Relaxed point defects in CuAlBe2S4 (Pmn21)

Each is one defect in a periodic cell, named by the atoms that it adds and removes. Nearby atoms may have rearranged, and its site needn't be the most stable one. Unless it was free, the lattice is the bulk crystal's, which may come from another functional.

P in place of one S atom (Al8Be16Cu8PS31, charge +1), loosely relaxed in r2SCAN:
64
Lattice="7.1243 6.2175 -5.9097 7.1243 -6.2175 -5.9097 -7.1243 6.2175 -5.9097" pbc="T T T"
S 5.293 4.071 -15.614
S 8.944 4.087 -15.603
Al 7.112 5.046 -14.757
Cu 3.544 5.279 -14.729
S 1.768 2.141 -12.689
S 8.923 2.165 -12.661
S 1.79 8.386 -12.656
S 5.323 2.158 -12.645
S 7.119 5.018 -12.496
S 3.546 5.114 -12.463
Be 1.728 4.112 -11.938
Al 3.566 7.283 -11.856
Cu 0.015 0.961 -11.787
Al 3.54 1.075 -11.818
Cu 7.131 1.061 -11.77
Al 10.701 1.082 -11.831
Be 5.32 4.095 -11.828
Be 8.913 4.094 -11.826
Cu 0 7.246 -11.788
Be 1.774 10.317 -11.824
S -1.044 3.903 -9.809
P 1.297 3.891 -9.817
S 5.327 -2.172 -9.705
S 8.915 -2.16 -9.691
S 5.254 4.059 -9.694
S 8.876 4.053 -9.699
S 10.737 1.244 -9.571
S 3.535 7.39 -9.587
S 0.018 0.946 -9.514
S 7.125 1.138 -9.514
S 3.545 1.165 -9.549
S -0.01 7.468 -9.53
Al 7.116 -1.044 -8.956
Be -1.655 2.022 -8.853
Be 5.318 2.11 -8.865
Be 8.918 2.12 -8.858
Al 7.072 5.141 -8.875
Be -1.823 8.387 -8.854
Be 1.807 8.402 -8.881
Cu 3.595 -0.992 -8.757
Be 1.724 2.007 -8.832
Cu 3.575 5.284 -8.788
Al 0.172 5.477 -8.631
S 5.371 -4.078 -6.761
S -1.763 2.16 -6.753
S 7.139 -1.1 -6.717
S 1.772 2.13 -6.723
S 5.33 2.159 -6.747
S 7.106 5.02 -6.617
S 3.529 5.118 -6.554
S 3.616 -1.136 -6.481
S -3.562 5.117 -6.545
S -0.003 5.079 -6.476
Be 5.468 -2.118 -6.011
Cu -0.011 0.97 -5.864
Al 3.567 1.05 -5.924
Be -1.796 4.085 -5.912
Be 1.78 4.071 -5.886
Be 5.328 4.089 -5.923
S 3.575 1.174 -3.662
S -0.015 1.081 -3.613
Be -1.779 2.103 -2.974
Be 1.77 2.102 -2.977
Cu 3.225 -0.833 -2.8

P in place of one S atom (Al8Be16Cu8PS31, charge +3), loosely relaxed in r2SCAN:
64
Lattice="7.1243 6.2175 -5.9097 7.1243 -6.2175 -5.9097 -7.1243 6.2175 -5.9097" pbc="T T T"
S 5.383 4.093 -15.572
Al 7.267 5.034 -14.76
Cu 3.599 5.208 -14.707
S 1.755 2.248 -12.716
S 1.765 8.353 -12.669
S 5.29 2.141 -12.608
S 8.902 2.146 -12.647
S 7.127 5.018 -12.506
S 3.58 5.123 -12.454
Al 3.455 1.04 -11.924
Cu 7.105 1.015 -11.815
Al 10.686 1.07 -11.836
Be 5.345 4.083 -11.819
Be 8.897 4.086 -11.809
Be 1.788 4.17 -11.842
Al 3.547 7.273 -11.813
Be 1.775 10.277 -11.834
Cu 0.006 7.23 -11.74
S 5.348 -2.145 -9.701
S 8.922 -2.121 -9.684
P 0.71 0.93 -9.75
S 2.926 0.894 -9.663
S 5.34 4.02 -9.671
S -1.75 4.078 -9.736
S 8.893 4.052 -9.683
S 1.814 4.214 -9.703
S 1.833 10.096 -9.727
S 10.659 1.158 -9.562
S 3.593 7.342 -9.554
S 7.115 1.083 -9.533
S -0.036 7.329 -9.489
Be 8.882 2.107 -8.876
Al 7.121 5.19 -8.88
Be 1.798 8.235 -8.859
Cu 3.543 -1.136 -8.805
Al 7.125 -1.074 -8.845
Al -0.015 5.194 -8.833
Cu 3.618 5.22 -8.754
Be -1.798 8.356 -8.846
Be 5.732 2.291 -8.683
Be -2.278 2.445 -8.717
Be 1.854 2.449 -8.734
S 5.355 -4.071 -6.775
S -1.802 2.183 -6.759
S 1.793 2.206 -6.707
S 5.354 2.171 -6.69
S 3.559 -1.117 -6.557
S 7.116 -1.142 -6.596
S -3.585 5.092 -6.589
S -0.01 5.054 -6.584
S 7.115 5.069 -6.593
S 3.574 5.116 -6.515
Be 5.356 -2.112 -5.953
Cu 0.011 1.003 -5.975
Cu 7.136 -5.151 -5.921
Al 3.565 1.038 -5.91
Be -1.791 4.128 -5.905
Be 1.765 4.143 -5.87
Be 5.349 4.127 -5.863
S -0.01 1.117 -3.671
S 3.556 1.179 -3.652
Cu 3.562 -1.011 -2.954
Be -1.783 2.117 -3.003
Be 1.761 2.149 -3.017

P in place of one S atom (Al8Be16Cu8PS31, atomic moments summing to 0.7 μB), loosely relaxed in r2SCAN:
64
Lattice="7.1243 6.2175 -5.9097 7.1243 -6.2175 -5.9097 -7.1243 6.2175 -5.9097" pbc="T T T"
S 5.337 4.028 -15.597
S 8.923 4.026 -15.603
Al 7.134 5.133 -14.797
Cu 3.576 5.222 -14.729
S 8.894 2.164 -12.654
S 1.782 8.373 -12.652
S 1.803 2.177 -12.62
S 5.343 2.161 -12.647
S 7.124 5.04 -12.514
S 3.575 5.126 -12.463
Cu 7.121 1.003 -11.77
Al 3.589 1.062 -11.798
Al 10.653 1.067 -11.82
Be 1.791 4.135 -11.805
Be 5.356 4.103 -11.818
Be 8.894 4.107 -11.823
Cu 0.004 7.221 -11.764
Al 3.578 7.293 -11.839
Be 1.794 10.304 -11.804
S 5.351 -2.154 -9.703
S 8.907 -2.152 -9.69
S -1.802 4.108 -9.702
S 1.806 4.102 -9.689
S 5.351 4.062 -9.685
S 8.9 4.064 -9.689
S 10.656 1.175 -9.567
S 3.576 7.386 -9.572
P 0.019 1.128 -9.532
S 7.126 1.101 -9.505
S 3.596 1.171 -9.549
S 0.001 7.313 -9.501
Al 7.126 -1.061 -8.873
Be -1.806 2.142 -8.937
Be 1.8 2.128 -8.893
Be 5.354 2.117 -8.864
Be 8.898 2.12 -8.872
Al 0.005 5.149 -8.875
Al 7.124 5.158 -8.876
Be -1.786 8.323 -8.867
Be 1.789 8.321 -8.875
Cu 3.561 -1.003 -8.821
Cu -3.583 5.23 -8.804
Cu 3.587 5.234 -8.807
S -1.779 2.167 -6.777
S 5.298 -4.024 -6.746
S 1.787 2.173 -6.745
S 5.348 2.157 -6.735
S 7.127 -1.161 -6.609
S 3.551 -1.083 -6.554
S 7.123 5.038 -6.584
S 0.004 5.052 -6.609
S -3.564 5.122 -6.542
S 3.567 5.122 -6.544
Cu 7.098 -5.191 -5.902
Be 5.334 -2.074 -5.911
Cu -0.005 1.003 -5.896
Al 3.556 1.081 -5.913
Be -1.766 4.1 -5.923
Be 1.782 4.101 -5.91
Be 5.334 4.086 -5.89
S 0 1.105 -3.603
S 3.55 1.171 -3.644
Be -1.786 2.127 -2.973
Be 1.778 2.125 -2.959

P in place of one S atom (Al8Be16Cu8PS31, charge +2, atomic moments summing to 0.8 μB), loosely relaxed in r2SCAN:
64
Lattice="7.1243 6.2175 -5.9097 7.1243 -6.2175 -5.9097 -7.1243 6.2175 -5.9097" pbc="T T T"
S 5.381 4.087 -15.571
Al 7.262 5.029 -14.778
Cu 3.598 5.215 -14.696
S 8.909 2.146 -12.651
S 1.763 2.245 -12.727
S 1.778 8.35 -12.669
S 5.293 2.129 -12.607
S 7.13 5.013 -12.517
S 3.589 5.121 -12.45
Al 3.456 1.036 -11.92
Cu 7.114 1.013 -11.808
Al 10.689 1.073 -11.838
Be 5.349 4.074 -11.825
Be 8.903 4.088 -11.819
Be 1.792 4.167 -11.839
Al 3.564 7.276 -11.818
Be 1.787 10.271 -11.833
Cu 0.012 7.223 -11.738
S 5.353 -2.137 -9.7
S 8.928 -2.119 -9.685
P 0.691 0.932 -9.748
S 2.929 0.904 -9.668
S 5.342 4.013 -9.674
S -1.75 4.08 -9.738
S 8.901 4.052 -9.693
S 1.817 4.207 -9.701
S 1.835 10.094 -9.727
S 10.667 1.156 -9.561
S 3.606 7.347 -9.56
S 7.128 1.082 -9.536
S -0.03 7.322 -9.485
Al 7.134 -1.079 -8.851
Be 8.895 2.111 -8.875
Cu -3.556 5.21 -8.851
Al 7.126 5.177 -8.888
Be 1.8 8.231 -8.866
Be -1.795 8.349 -8.851
Cu 3.542 -1.113 -8.814
Al -0.007 5.187 -8.84
Cu 3.63 5.228 -8.76
Be 5.735 2.284 -8.685
Be -2.263 2.441 -8.72
Be 1.817 2.434 -8.734
S 5.35 -4.061 -6.773
S -1.787 2.181 -6.763
S 1.794 2.215 -6.698
S 5.361 2.172 -6.696
S 3.56 -1.109 -6.563
S 7.12 -1.143 -6.599
S -3.574 5.09 -6.585
S -0.001 5.057 -6.59
S 7.127 5.051 -6.607
S 3.581 5.123 -6.518
Be 5.352 -2.106 -5.958
Cu 0.019 0.986 -5.954
Cu 7.145 -5.16 -5.935
Al 3.563 1.05 -5.924
Be -1.775 4.129 -5.905
Be 5.353 4.127 -5.864
Be 1.781 4.15 -5.872
S -0.005 1.11 -3.66
S 3.56 1.177 -3.663
Be -1.776 2.122 -3.005
Be 1.772 2.148 -3.026

P in place of one S atom (Al20Be40Cu20PS79, charge -1), relaxed in r2SCAN:
160
Lattice="-14.2485 0 0 -7.1243 -6.2175 11.8193 -7.1243 12.4349 5.9097" pbc="T T T"
S -16.054 4.073 2.126
P -12.408 4.05 2.107
S -8.897 4.065 2.119
S -5.342 4.059 2.118
S -14.256 1.087 2.311
S -10.67 1.127 2.261
S -7.123 1.098 2.308
S -3.563 1.161 2.252
Al -14.26 -1.063 2.938
Al -7.128 -1.067 2.939
Be -16.024 2.132 2.928
Be -8.922 2.12 2.934
Be -5.339 2.117 2.938
Be -12.456 2.15 2.94
Al -14.19 5.114 2.919
Al -7.128 5.143 2.937
Cu -10.679 -1.024 3.004
Cu -3.564 -1.005 2.999
Cu -10.73 5.204 3.007
Cu -3.572 5.219 3.007
S -12.472 2.145 5.091
S -16.028 2.162 5.07
S -8.909 2.159 5.074
S -5.344 2.158 5.07
S -19.594 8.377 5.074
S -16.034 8.379 5.077
S -12.469 8.373 5.076
S -8.907 8.377 5.073
S -14.253 -1.17 5.209
S -7.128 -1.166 5.205
S -14.264 5.057 5.221
S -7.124 5.052 5.208
S -10.689 -1.103 5.268
S -3.563 -1.098 5.261
S -17.816 5.119 5.269
S -10.677 5.121 5.28
Be -16.025 -2.119 5.895
Be -12.473 -2.116 5.899
Be -8.907 -2.117 5.899
Be -5.349 -2.112 5.9
Al -17.805 1.075 5.891
Al -10.693 1.072 5.899
Be -16.018 4.108 5.899
Be -12.483 4.101 5.881
Be -8.908 4.106 5.9
Be -5.349 4.102 5.898
Al -17.812 7.286 5.894
Al -10.686 7.279 5.893
Be -19.594 10.322 5.9
Be -16.037 10.32 5.898
Be -12.472 10.313 5.896
Be -8.903 10.317 5.898
Cu -14.252 1 5.957
Cu -7.128 1.005 5.951
Cu -14.252 7.215 5.956
Cu -7.126 7.219 5.955
S -16.026 -2.166 8.021
S -12.472 -2.159 8.029
S -8.909 -2.162 8.024
S -5.348 -2.156 8.023
S -19.595 4.054 8.032
S -16.033 4.056 8.035
S -12.469 4.053 8.028
S -8.907 4.055 8.037
S -19.598 10.271 8.031
S -16.024 10.262 8.027
S -12.47 10.273 8.028
S -8.91 10.264 8.028
S -14.253 1.096 8.224
S -7.125 1.099 8.214
S -17.811 1.169 8.157
S -10.684 1.161 8.169
S -21.375 7.31 8.218
S -14.248 7.311 8.222
S -17.812 7.379 8.163
S -10.691 7.379 8.164
Al -14.247 5.141 8.847
Be -8.913 8.326 8.849
Be -19.587 -4.103 8.851
Be -16.036 -4.103 8.86
Be -12.466 -4.1 8.858
Be -8.907 -4.101 8.857
Al -14.254 -1.07 8.856
Al -7.132 -1.068 8.858
Cu -17.803 -0.998 8.89
Cu -10.688 -1.005 8.91
Be -19.59 2.109 8.86
Be -16.036 2.115 8.861
Be -12.464 2.114 8.855
Be -8.908 2.111 8.859
Al -21.375 5.142 8.855
Cu -17.814 5.213 8.912
Cu -10.692 5.212 8.908
Be -19.591 8.332 8.852
Be -16.03 8.325 8.852
Be -12.466 8.331 8.851
S -19.594 -4.065 10.954
S -16.036 -4.06 10.986
S -12.469 -4.06 10.986
S -8.905 -4.058 10.983
S -19.591 2.148 10.989
S -16.038 2.159 10.989
S -12.467 2.158 10.988
S -8.907 2.158 10.988
S -23.157 8.372 10.979
S -19.593 8.373 10.984
S -16.034 8.374 10.981
S -12.468 8.379 10.981
S -21.381 -1.161 11.104
S -14.247 -1.165 11.119
S -17.795 -1.093 11.136
S -21.375 5.049 11.121
S -14.25 5.052 11.116
S -10.688 -1.099 11.172
S -17.816 5.117 11.175
S -10.69 5.117 11.171
Al -17.829 -5.134 11.822
Al -10.683 -5.146 11.808
Be -19.593 -2.119 11.84
Be -16.038 -2.107 11.812
Be -12.469 -2.113 11.81
Be -8.893 -2.11 11.828
Al -17.811 1.046 11.821
Al -10.686 1.064 11.811
Be -23.154 4.098 11.811
Be -19.597 4.089 11.812
Be -16.028 4.1 11.809
Be -12.474 4.1 11.807
Al -17.813 7.284 11.809
Al -10.689 7.284 11.804
Cu -21.364 -5.208 11.871
Cu -14.254 -5.215 11.865
Cu -21.379 0.995 11.884
Cu -14.253 1.005 11.863
Cu -21.375 7.22 11.863
Cu -14.249 7.221 11.857
S -23.164 4.07 13.941
S -19.595 4.058 13.94
S -16.03 4.07 13.939
S -12.472 4.061 13.937
S -21.396 1.11 14.143
S -14.248 1.099 14.128
S -17.799 1.176 14.08
S -10.69 1.17 14.076
S -21.373 7.316 14.128
S -14.251 7.317 14.119
S -24.934 7.381 14.066
S -17.813 7.383 14.073
Be -23.151 2.119 14.762
Be -19.604 2.097 14.756
Be -16.037 2.121 14.758
Be -12.467 2.114 14.761
Al -21.376 5.147 14.76
Cu -24.946 5.218 14.823
Cu -17.819 5.214 14.819
Al -14.249 5.155 14.762
S -21.376 5.05 17.027
S -14.251 5.053 17.027
S -24.94 5.126 17.084
S -17.813 5.119 17.083
